Relaxed structures: amorphous Tb0.9Hf0.1O1.55 on GaN

The learned potential PET-MAD made the insulator by melting and quenching. DFT then relaxed each cell, the stacks only partly.

A periodic stack with two interfaces, and hydrogen caps where the channel is cut (Ga120H18Hf4N120O71Tb36), relaxed in r2SCAN:
369
Lattice="9.5674 5.5237 0 -9.5674 5.5237 0 0 0 45.5136" pbc="T T T"
Ga 0.018 5.524 0.038
Ga 3.252 5.606 0.012
Ga -4.738 8.31 0.003
Ga -9.516 5.55 0.058
Ga 1.609 8.322 0.07
Ga -1.614 8.35 0.135
N -3.166 1.882 0.596
N 3.209 1.895 0.62
N -4.759 4.632 0.633
N -1.581 4.617 0.641
N 4.836 4.64 0.619
N 1.651 4.661 0.631
N 0.025 1.883 0.665
N -7.92 4.641 0.659
N 7.991 4.675 0.686
N -3.188 7.383 0.686
N 0.002 7.386 0.653
N 3.225 7.422 0.652
Ga -3.186 1.847 2.567
Ga 3.191 1.847 2.575
Ga 0.001 1.851 2.598
Ga -7.962 4.612 2.598
Ga -4.782 4.605 2.575
Ga -1.597 4.602 2.587
Ga 1.605 4.61 2.585
Ga 4.795 4.606 2.578
Ga 7.971 4.621 2.613
Ga -3.196 7.361 2.613
Ga 0.001 7.365 2.604
Ga 3.198 7.373 2.599
N 0 0 3.237
N -4.784 2.762 3.237
N -1.595 2.762 3.237
N 1.595 2.762 3.237
N 4.784 2.762 3.237
N -6.378 5.524 3.237
N -3.189 5.524 3.237
N 0 5.524 3.237
N 3.189 5.524 3.237
N 6.378 5.524 3.237
N -1.595 8.286 3.237
N 1.595 8.286 3.237
Ga 0 0 5.194
Ga -4.784 2.762 5.194
Ga -1.595 2.762 5.194
Ga 1.595 2.762 5.194
Ga 4.784 2.762 5.194
Ga -6.378 5.524 5.194
Ga -3.189 5.524 5.194
Ga 0 5.524 5.194
Ga 3.189 5.524 5.194
Ga 6.378 5.524 5.194
Ga -1.595 8.286 5.194
Ga 1.595 8.286 5.194
N -3.189 1.841 5.834
N 0 1.841 5.834
N 3.189 1.841 5.834
N -7.973 4.603 5.834
N -4.784 4.603 5.834
N -1.595 4.603 5.834
N 1.595 4.603 5.834
N 4.784 4.603 5.834
N 7.973 4.603 5.834
N -3.189 7.365 5.834
N 0 7.365 5.834
N 3.189 7.365 5.834
Ga -3.189 1.841 7.792
Ga 0 1.841 7.792
Ga 3.189 1.841 7.792
Ga -7.973 4.603 7.792
Ga -4.784 4.603 7.792
Ga -1.595 4.603 7.792
Ga 1.595 4.603 7.792
Ga 4.784 4.603 7.792
Ga 7.973 4.603 7.792
Ga -3.189 7.365 7.792
Ga 0 7.365 7.792
Ga 3.189 7.365 7.792
N 0 0 8.432
N -4.784 2.762 8.432
N -1.595 2.762 8.432
N 1.595 2.762 8.432
N 4.784 2.762 8.432
N -6.378 5.524 8.432
N -3.189 5.524 8.432
N 0 5.524 8.432
N 3.189 5.524 8.432
N 6.378 5.524 8.432
N -1.595 8.286 8.432
N 1.595 8.286 8.432
Ga 0 0 10.389
Ga -4.784 2.762 10.389
Ga -1.595 2.762 10.389
Ga 1.595 2.762 10.389
Ga 4.784 2.762 10.389
Ga -6.378 5.524 10.389
Ga -3.189 5.524 10.389
Ga 0 5.524 10.389
Ga 3.189 5.524 10.389
Ga 6.378 5.524 10.389
Ga -1.595 8.286 10.389
Ga 1.595 8.286 10.389
N -3.189 1.841 11.029
N 0 1.841 11.029
N 3.189 1.841 11.029
N -7.973 4.603 11.029
N -4.784 4.603 11.029
N -1.595 4.603 11.029
N 1.595 4.603 11.029
N 4.784 4.603 11.029
N 7.973 4.603 11.029
N -3.189 7.365 11.029
N 0 7.365 11.029
N 3.189 7.365 11.029
H -3.189 1.841 12.049
H 0 1.841 12.049
H 3.189 1.841 12.049
H -7.973 4.603 12.049
H -1.595 4.603 12.049
H 4.784 4.603 12.049
H -3.189 7.365 12.049
H 0 7.365 12.049
H 3.189 7.365 12.049
H -3.189 1.841 16.009
H 0 1.841 16.009
H 3.189 1.841 16.009
H -7.973 4.603 16.009
H -1.595 4.603 16.009
H 4.784 4.603 16.009
H -3.189 7.365 16.009
H 0 7.365 16.009
H 3.189 7.365 16.009
N -3.189 1.841 17.029
N 0 1.841 17.029
N 3.189 1.841 17.029
N -7.973 4.603 17.029
N -4.784 4.603 17.029
N -1.595 4.603 17.029
N 1.595 4.603 17.029
N 4.784 4.603 17.029
N 7.973 4.603 17.029
N -3.189 7.365 17.029
N 0 7.365 17.029
N 3.189 7.365 17.029
Ga 0 0 17.669
Ga -4.784 2.762 17.669
Ga -1.595 2.762 17.669
Ga 1.595 2.762 17.669
Ga 4.784 2.762 17.669
Ga -6.378 5.524 17.669
Ga -3.189 5.524 17.669
Ga 0 5.524 17.669
Ga 3.189 5.524 17.669
Ga 6.378 5.524 17.669
Ga -1.595 8.286 17.669
Ga 1.595 8.286 17.669
N 0 0 19.626
N -4.784 2.762 19.626
N -1.595 2.762 19.626
N 1.595 2.762 19.626
N 4.784 2.762 19.626
N -6.378 5.524 19.626
N -3.189 5.524 19.626
N 0 5.524 19.626
N 3.189 5.524 19.626
N 6.378 5.524 19.626
N -1.595 8.286 19.626
N 1.595 8.286 19.626
Ga -3.189 1.841 20.266
Ga 0 1.841 20.266
Ga 3.189 1.841 20.266
Ga -7.973 4.603 20.266
Ga -4.784 4.603 20.266
Ga -1.595 4.603 20.266
Ga 1.595 4.603 20.266
Ga 4.784 4.603 20.266
Ga 7.973 4.603 20.266
Ga -3.189 7.365 20.266
Ga 0 7.365 20.266
Ga 3.189 7.365 20.266
N -3.189 1.841 22.223
N 0 1.841 22.223
N 3.189 1.841 22.223
N -7.973 4.603 22.223
N -4.784 4.603 22.223
N -1.595 4.603 22.223
N 1.595 4.603 22.223
N 4.784 4.603 22.223
N 7.973 4.603 22.223
N -3.189 7.365 22.223
N 0 7.365 22.223
N 3.189 7.365 22.223
Ga 0 0 22.863
Ga -4.784 2.762 22.863
Ga -1.595 2.762 22.863
Ga 1.595 2.762 22.863
Ga 4.784 2.762 22.863
Ga -6.378 5.524 22.863
Ga -3.189 5.524 22.863
Ga 0 5.524 22.863
Ga 3.189 5.524 22.863
Ga 6.378 5.524 22.863
Ga -1.595 8.286 22.863
Ga 1.595 8.286 22.863
N 0 0 24.82
N -4.784 2.762 24.82
N -1.595 2.762 24.82
N 1.595 2.762 24.82
N 4.784 2.762 24.82
N -6.378 5.524 24.82
N -3.189 5.524 24.82
N 0 5.524 24.82
N 3.189 5.524 24.82
N 6.378 5.524 24.82
N -1.595 8.286 24.82
N 1.595 8.286 24.82
Ga -4.791 4.611 25.441
Ga 0.004 7.356 25.448
Ga 3.175 7.356 25.445
Ga 0.004 1.842 25.468
Ga 3.186 1.841 25.499
Ga -1.604 4.602 25.485
Ga 1.595 4.598 25.49
Ga 4.782 4.6 25.474
Ga 7.972 4.603 25.457
Ga -3.204 7.355 25.457
Ga 6.376 7.361 25.459
Ga 1.592 10.121 25.471
N -0.011 1.821 27.404
N -4.838 4.596 27.369
N 4.777 4.58 27.421
N -3.245 7.311 27.391
N -0.017 7.302 27.378
N 3.135 7.32 27.368
N 6.335 7.339 27.414
N -1.609 10.09 27.404
N 1.566 10.086 27.419
N -1.647 4.572 27.453
N 1.582 4.568 27.456
N -6.399 7.341 27.478
Ga -1.619 8.215 27.941
Ga 4.71 8.279 27.925
Ga -1.617 2.702 28.049
Ga -0.031 5.479 28.049
Ga 6.381 5.494 28.037
Ga -0.024 11.027 28.044
Ga 1.555 2.725 28.132
Ga -6.423 5.477 28.051
Ga -3.268 5.49 28.077
Ga 3.186 5.507 28.069
Ga 1.56 8.229 28.056
Ga -4.786 8.272 28.09
O -1.729 7.948 29.735
O 4.383 8.356 29.73
O 0.013 0.03 29.865
O -1.592 2.564 29.868
O -3.539 5.203 29.911
O -0.071 5.352 29.928
O 6.429 5.47 29.911
O 3.287 5.565 29.92
O 1.342 8.191 29.873
O -4.691 8.31 29.948
O 1.61 2.725 29.993
O -6.471 5.387 29.961
Tb 4.942 6.659 30.925
Tb -2.915 9.136 30.989
Hf -4.997 4.32 31.092
Tb -1.817 4.381 31.056
Tb -0.225 7.27 31.148
Tb -6.251 7.359 31.133
Tb 1.329 9.939 31.144
Tb 1.741 4.661 31.159
Tb -0.591 1.419 31.423
O -3.595 3.132 31.955
O -0.621 9.231 32.16
O -1.765 6.182 32.34
O -0.172 3.506 32.444
O -5.11 5.897 32.395
O 3.056 9.088 32.426
O -8.102 6.338 32.539
O 2.878 3.413 32.657
O 1.122 6.235 32.664
O 4.346 6.103 32.923
O 7.608 6.213 33.045
O -3.576 8.728 33.084
Tb -3.472 6.503 33.784
Tb -3.267 2.209 34.023
Tb 2.636 7.322 33.989
Tb 1.285 2.731 34.052
Tb -6.777 5.265 34.147
Tb -1.689 9.715 34.126
Tb 4.385 4.304 34.178
Tb -0.486 5.592 34.163
O -2.736 4.442 34.553
O -1.669 7.409 34.971
O -5.194 6.539 35.11
O 1.986 9.043 35.129
O 4.489 7.282 35.289
O 1.525 1.091 35.509
O -0.108 3.811 35.472
O 1.214 6.241 35.543
O 2.664 3.749 35.596
O 6.029 4.563 35.631
O -2.321 1.749 36.042
O -0.68 9.898 36.078
Tb -0.366 0.931 36.647
Tb -2.4 4.028 36.741
Tb 0.711 8.093 36.73
Tb -6.175 7.363 36.858
Tb -2.659 8.202 36.891
Hf 1.091 4.432 37.027
Tb 5.306 6.426 37.005
O -2.644 6.026 37.634
O 5.011 2.981 37.879
O -0.625 3.409 37.921
O 0.529 5.963 38.179
O -3.722 2.858 38.275
O 2.087 3.096 38.295
O -1.099 8.32 38.337
O 3.646 5.788 38.379
O -6.415 5.87 38.418
O 1.921 8.544 38.526
O -0.271 0.614 38.791
Tb -5.735 3.997 39.237
Tb 3.922 3.9 39.447
Tb -1.524 6.36 39.507
Tb -1.681 2.394 39.583
Tb 2.031 6.59 39.744
Tb 0.036 9.559 39.754
Tb 1.764 1.335 39.894
O -1.558 4.356 40.749
O -7.637 4.794 40.7
O 0.178 7.458 40.717
O 3.448 2.272 41.016
O 1.894 4.688 41.004
O -2.822 7.34 41.122
O 3.543 7.627 41.11
O -0.093 1.936 41.202
O -4.798 4.621 41.189
O 4.873 4.845 41.317
O -2.978 1.792 41.41
O 8.267 4.778 41.353
Tb 0.165 3.944 42.184
Tb -4.689 6.555 42.227
Tb -2.961 9.226 42.241
Hf 4.84 6.639 42.304
Tb -3.068 3.88 42.387
Tb -6.699 3.905 42.471
Hf -1.202 0.881 42.58
Tb 3.199 3.847 42.659
Tb -0.195 7.432 42.84
O -4.748 2.803 43.579
O -1.461 2.76 43.605
O 4.917 2.846 43.642
O 6.542 5.715 43.564
O 1.525 3.013 43.689
O -0.056 5.508 43.704
O -6.182 5.631 43.656
O -3.193 5.595 43.674
O 3.587 5.754 43.689
O 1.545 8.276 43.744
O 0.073 0.1 43.766
O -1.713 8.494 43.842
Ga -4.759 2.811 45.485
Ga -1.545 2.789 45.497
Ga 1.595 2.797 45.506
Ga -6.339 5.582 45.48
Ga -3.167 5.567 45.499
Ga 6.425 5.566 45.466

A periodic stack with two interfaces, and hydrogen caps where the channel is cut (Ga120H18Hf4N120O71Tb36), relaxed in r2SCAN:
369
Lattice="9.5674 5.5237 0 -9.5674 5.5237 0 0 0 45.7941" pbc="T T T"
Ga -3.151 5.559 0.007
Ga -1.684 8.373 0.01
Ga 1.58 2.788 0.094
Ga -9.512 5.546 0.123
Ga 3.17 5.532 0.083
Ga 6.318 5.573 0.099
N -0.041 7.412 0.544
N -1.573 4.592 0.612
N 4.765 4.573 0.648
N -4.787 4.687 0.626
N 3.172 7.401 0.613
N 3.16 1.844 0.671
N -3.26 1.891 0.658
N -0.035 1.865 0.678
N -7.931 4.585 0.655
N 1.562 4.646 0.678
N 7.954 4.68 0.66
N -3.224 7.394 0.655
Ga 0 7.372 2.542
Ga -0.008 1.848 2.61
Ga -3.2 1.855 2.6
Ga -7.954 4.594 2.591
Ga -4.786 4.619 2.572
Ga -1.588 4.602 2.572
Ga 1.585 4.612 2.608
Ga 4.78 4.589 2.597
Ga 7.971 4.611 2.609
Ga -6.376 7.36 2.597
Ga -3.199 7.369 2.589
Ga 3.186 7.378 2.57
N 0 0 3.237
N -4.784 2.762 3.237
N -1.595 2.762 3.237
N 1.595 2.762 3.237
N 4.784 2.762 3.237
N -6.378 5.524 3.237
N -3.189 5.524 3.237
N 0 5.524 3.237
N 3.189 5.524 3.237
N 6.378 5.524 3.237
N -1.595 8.286 3.237
N 1.595 8.286 3.237
Ga 0 0 5.194
Ga -4.784 2.762 5.194
Ga -1.595 2.762 5.194
Ga 1.595 2.762 5.194
Ga 4.784 2.762 5.194
Ga -6.378 5.524 5.194
Ga -3.189 5.524 5.194
Ga 0 5.524 5.194
Ga 3.189 5.524 5.194
Ga 6.378 5.524 5.194
Ga -1.595 8.286 5.194
Ga 1.595 8.286 5.194
N -3.189 1.841 5.835
N 0 1.841 5.835
N 3.189 1.841 5.835
N -7.973 4.603 5.835
N -4.784 4.603 5.835
N -1.595 4.603 5.835
N 1.595 4.603 5.835
N 4.784 4.603 5.835
N 7.973 4.603 5.835
N -3.189 7.365 5.835
N 0 7.365 5.835
N 3.189 7.365 5.835
Ga -3.189 1.841 7.792
Ga 0 1.841 7.792
Ga 3.189 1.841 7.792
Ga -7.973 4.603 7.792
Ga -4.784 4.603 7.792
Ga -1.595 4.603 7.792
Ga 1.595 4.603 7.792
Ga 4.784 4.603 7.792
Ga 7.973 4.603 7.792
Ga -3.189 7.365 7.792
Ga 0 7.365 7.792
Ga 3.189 7.365 7.792
N 0 0 8.432
N -4.784 2.762 8.432
N -1.595 2.762 8.432
N 1.595 2.762 8.432
N 4.784 2.762 8.432
N -6.378 5.524 8.432
N -3.189 5.524 8.432
N 0 5.524 8.432
N 3.189 5.524 8.432
N 6.378 5.524 8.432
N -1.595 8.286 8.432
N 1.595 8.286 8.432
Ga 0 0 10.389
Ga -4.784 2.762 10.389
Ga -1.595 2.762 10.389
Ga 1.595 2.762 10.389
Ga 4.784 2.762 10.389
Ga -6.378 5.524 10.389
Ga -3.189 5.524 10.389
Ga 0 5.524 10.389
Ga 3.189 5.524 10.389
Ga 6.378 5.524 10.389
Ga -1.595 8.286 10.389
Ga 1.595 8.286 10.389
N -3.189 1.841 11.029
N 0 1.841 11.029
N 3.189 1.841 11.029
N -7.973 4.603 11.029
N -4.784 4.603 11.029
N -1.595 4.603 11.029
N 1.595 4.603 11.029
N 4.784 4.603 11.029
N 7.973 4.603 11.029
N -3.189 7.365 11.029
N 0 7.365 11.029
N 3.189 7.365 11.029
H -3.189 1.841 12.049
H 0 1.841 12.049
H 3.189 1.841 12.049
H -7.973 4.603 12.049
H -1.595 4.603 12.049
H 4.784 4.603 12.049
H -3.189 7.365 12.049
H 0 7.365 12.049
H 3.189 7.365 12.049
H -3.189 1.841 16.009
H 0 1.841 16.009
H 3.189 1.841 16.009
H -7.973 4.603 16.009
H -1.595 4.603 16.009
H 4.784 4.603 16.009
H -3.189 7.365 16.009
H 0 7.365 16.009
H 3.189 7.365 16.009
N -3.189 1.841 17.029
N 0 1.841 17.029
N 3.189 1.841 17.029
N -7.973 4.603 17.029
N -4.784 4.603 17.029
N -1.595 4.603 17.029
N 1.595 4.603 17.029
N 4.784 4.603 17.029
N 7.973 4.603 17.029
N -3.189 7.365 17.029
N 0 7.365 17.029
N 3.189 7.365 17.029
Ga 0 0 17.669
Ga -4.784 2.762 17.669
Ga -1.595 2.762 17.669
Ga 1.595 2.762 17.669
Ga 4.784 2.762 17.669
Ga -6.378 5.524 17.669
Ga -3.189 5.524 17.669
Ga 0 5.524 17.669
Ga 3.189 5.524 17.669
Ga 6.378 5.524 17.669
Ga -1.595 8.286 17.669
Ga 1.595 8.286 17.669
N 0 0 19.626
N -4.784 2.762 19.626
N -1.595 2.762 19.626
N 1.595 2.762 19.626
N 4.784 2.762 19.626
N -6.378 5.524 19.626
N -3.189 5.524 19.626
N 0 5.524 19.626
N 3.189 5.524 19.626
N 6.378 5.524 19.626
N -1.595 8.286 19.626
N 1.595 8.286 19.626
Ga -3.189 1.841 20.266
Ga 0 1.841 20.266
Ga 3.189 1.841 20.266
Ga -7.973 4.603 20.266
Ga -4.784 4.603 20.266
Ga -1.595 4.603 20.266
Ga 1.595 4.603 20.266
Ga 4.784 4.603 20.266
Ga 7.973 4.603 20.266
Ga -3.189 7.365 20.266
Ga 0 7.365 20.266
Ga 3.189 7.365 20.266
N -3.189 1.841 22.223
N 0 1.841 22.223
N 3.189 1.841 22.223
N -7.973 4.603 22.223
N -4.784 4.603 22.223
N -1.595 4.603 22.223
N 1.595 4.603 22.223
N 4.784 4.603 22.223
N 7.973 4.603 22.223
N -3.189 7.365 22.223
N 0 7.365 22.223
N 3.189 7.365 22.223
Ga 0 0 22.863
Ga -4.784 2.762 22.863
Ga -1.595 2.762 22.863
Ga 1.595 2.762 22.863
Ga 4.784 2.762 22.863
Ga -6.378 5.524 22.863
Ga -3.189 5.524 22.863
Ga 0 5.524 22.863
Ga 3.189 5.524 22.863
Ga 6.378 5.524 22.863
Ga -1.595 8.286 22.863
Ga 1.595 8.286 22.863
N 0 0 24.82
N -4.784 2.762 24.82
N -1.595 2.762 24.82
N 1.595 2.762 24.82
N 4.784 2.762 24.82
N -6.378 5.524 24.82
N -3.189 5.524 24.82
N 0 5.524 24.82
N 3.189 5.524 24.82
N 6.378 5.524 24.82
N -1.595 8.286 24.82
N 1.595 8.286 24.82
Ga 0.023 1.827 25.441
Ga -7.967 4.606 25.447
Ga -1.588 4.626 25.431
Ga 6.356 7.354 25.44
Ga -4.782 4.593 25.485
Ga 1.598 4.602 25.48
Ga 4.78 4.606 25.477
Ga -6.367 7.361 25.477
Ga -3.19 7.367 25.472
Ga 0 7.366 25.47
Ga 3.189 7.354 25.467
Ga -1.59 10.119 25.474
N 0.022 1.811 27.435
N -4.754 4.539 27.444
N -7.945 4.614 27.37
N -1.552 4.602 27.404
N 1.6 4.56 27.426
N 4.8 4.618 27.419
N -6.334 7.333 27.424
N -3.175 7.332 27.411
N 0.017 7.345 27.413
N 3.188 7.313 27.398
N 6.383 7.349 27.418
N -1.561 10.095 27.415
Ga -1.581 2.75 27.72
Ga -6.345 5.481 28.031
Ga 1.615 8.289 27.987
Ga 1.644 2.721 28.089
Ga -3.168 5.498 28.054
Ga 0.048 5.523 28.092
Ga 3.18 5.484 28.088
Ga 6.42 5.498 28.065
Ga -1.583 8.247 28.073
Ga 4.752 8.203 28.131
Ga -4.739 8.296 28.069
Ga 0.032 11.003 28.07
O 1.752 8.497 29.777
O 1.726 2.602 29.899
O 4.831 2.939 29.875
O -3.013 5.318 29.875
O -6.265 5.383 29.918
O 3.033 5.41 29.949
O 0.044 5.524 29.943
O 6.569 5.499 29.872
O 4.654 8.004 29.946
O -1.617 8.154 29.899
O 0.171 10.893 29.903
Tb -4.522 4.286 31.071
Hf -7.926 4.597 31.078
Tb 4.905 4.826 31.143
Tb -1.578 6.406 31.142
Tb -6.09 7.298 31.099
Tb -1.509 10.002 31.125
Tb 2.679 7.176 31.227
Tb 1.245 4.222 31.251
O 0.299 8.963 32.042
O -7.683 6.178 32.295
O 3.193 9.099 32.252
O 3.312 3.655 32.383
O -0.469 3.794 32.514
O -4.439 6.402 32.467
O 6.384 3.896 32.64
O 8.169 6.159 32.66
O 4.277 6.386 32.658
O -3.314 3.649 32.805
O 1.438 5.954 32.816
Hf -1.71 2.425 33.27
O -1.308 6.433 33.346
Tb 0.47 7.914 34.001
Tb -4.783 8.147 33.999
Tb 4.458 8.182 34.028
Tb -3.223 5.515 34.221
Tb 3.076 5.204 34.252
Tb 1.291 0.802 34.359
Tb 7.181 5.062 34.432
Tb -0.054 4.778 34.646
O 6.503 7.249 34.691
O -0.334 2.323 34.809
O -0.106 9.971 34.849
O 2.788 2.392 34.878
O 2.619 7.349 34.998
O -4.983 4.52 35.139
O 5.032 4.534 35.152
O -3.395 7.386 35.56
O -1.925 4.494 35.746
O -0.082 6.705 35.731
O 1.742 4.72 36.061
O -7.581 5.828 36.563
Tb -1.99 2.26 36.675
O 7.411 5.373 36.664
Tb 1.897 2.634 37.051
Tb -5.699 4.79 37.098
Tb -1.846 6.682 37.074
Tb 1.767 6.899 37.125
Tb -0.005 10.446 37.197
Tb 5.682 4.031 37.286
O -0.148 1.727 37.679
O 0.109 8.213 37.789
O 3.398 8.366 37.884
O 3.89 2.877 38.242
O -3.995 5.555 38.265
O -2.97 2.495 38.623
O -2.695 8.194 38.634
O 4.748 5.378 38.677
O -0.964 5.454 38.654
O 1.525 3.487 39.081
O 2.144 6.048 39.22
O -0.19 10.441 39.358
Tb 4.594 7.399 39.483
Tb -2.723 4.398 39.722
Hf 3.303 4.353 39.683
Tb -4.486 7.108 39.798
Tb -0.752 8.41 39.793
Tb -0.633 1.409 40.005
Hf 0.451 4.993 39.959
O -0.897 3.666 40.8
O 4.337 3.285 41.06
O -4.201 3.468 41.098
O 0.137 6.606 41.145
O -5.962 5.983 41.164
O -2.963 6.262 41.198
O 7.265 6.277 41.313
O 1.853 4.338 41.537
O 4.07 6.296 41.477
O 0.701 1.313 41.785
O -0.378 9.131 41.853
Tb 2.769 2.099 42.434
Tb -8.016 4.651 42.572
Tb 1.993 6.437 42.578
Tb 5.972 7.52 42.64
Tb -4.554 5.117 42.71
Tb -1.472 6.926 42.802
Tb -0.092 3.415 42.893
Tb 4.726 4.53 42.906
Tb 8.093 5.082 43.001
O 0.07 5.554 43.827
O 1.684 8.287 43.797
O -1.767 2.519 43.922
O 4.489 2.635 43.896
O -6.448 5.653 43.853
O -4.807 3.212 43.953
O -2.89 5.694 43.984
O 6.176 5.687 44.018
O -2.02 8.649 44.002
O 1.529 2.809 44.09
O -9.291 5.4 44.113
O 3.19 5.452 44.053
Ga 0.001 5.544 45.734
Ga -6.402 5.568 45.733
Ga -4.834 8.244 45.739
Ga 1.592 8.312 45.666
Ga -1.649 2.733 45.787
Ga -4.832 2.858 45.76
